Relaxed structures: Fddd TiSi2(001) on Fm-3m Ir(111)

1 cell of TiSi2(001) on 3 of Ir(111), with [1-10] along [1-21]; the film is strained by −1.2% and −1.7% in the plane and +0.9% along its normal. The learned potential PET-MAD placed the film on the substrate, for up to three pairs of terminations. DFT then relaxed up to 6 Å on each side of the interface, with the rest of the substrate held and the rest of the film rigid, and the same atoms of each slab alone.

The interface (18 Ir, 12 Si and 6 Ti atoms), relaxed in r2SCAN+rVV10:
36
Lattice="0 4.694 0 -4.0651 -2.347 0 0 0 38.4" pbc="T T F"
Ir -4.061 0.781 7.305
Ir -1.351 0.781 7.305
Ir -2.706 3.128 7.305
Ir -4.062 -0.784 9.47
Ir -2.707 1.563 9.47
Ir -1.352 3.91 9.47
Ir -2.71 0 11.671
Ir 0 0 11.671
Ir -1.355 2.347 11.671
Ir -1.36 0.775 13.894
Ir -2.711 3.118 13.894
Ir 0 3.123 13.882
Ir -2.728 1.544 16.087
Ir -0.006 1.552 16.083
Ir -1.361 3.896 16.084
Ir -1.371 2.329 18.321
Ir -2.716 0.009 18.409
Ir -4.054 2.33 18.37
Si -4.051 -0.71 20.317
Si -1.288 3.942 20.308
Ti -2.668 1.644 20.506
Ti -0.557 2.863 22.522
Si -3.265 -1.782 22.569
Si -1.931 0.461 22.58
Si -3.259 0.546 24.696
Ti -0.569 0.509 24.7
Si -1.938 2.817 24.689
Ti -2.602 -0.668 26.826
Si -3.97 1.641 26.825
Si -1.232 1.717 26.827
Si -3.983 -0.686 28.956
Si -1.218 -0.646 28.955
Ti -2.602 1.68 28.959
Si -3.307 -1.769 31.065
Si -1.894 0.436 31.061
Ti -0.57 2.852 31.123

The strained slab of Fddd TiSi2(001) alone (12 Si and 6 Ti atoms), relaxed in r2SCAN+rVV10:
18
Lattice="0 4.694 0 -4.0651 -2.347 0 0 0 24" pbc="T T F"
Ti -2.62 1.623 6.622
Si -3.965 -0.791 6.655
Si -1.274 -0.658 6.655
Si -3.271 -1.857 8.794
Si -1.97 0.408 8.794
Ti -0.588 2.796 8.775
Ti -0.588 0.449 10.928
Si -3.282 0.49 10.929
Si -1.958 2.754 10.929
Ti -2.621 -0.725 13.055
Si -3.99 1.584 13.054
Si -1.252 1.66 13.056
Si -4.003 -0.744 15.185
Si -1.237 -0.703 15.184
Ti -2.622 1.623 15.188
Si -3.327 -1.826 17.294
Si -1.913 0.379 17.29
Ti -0.589 2.795 17.352
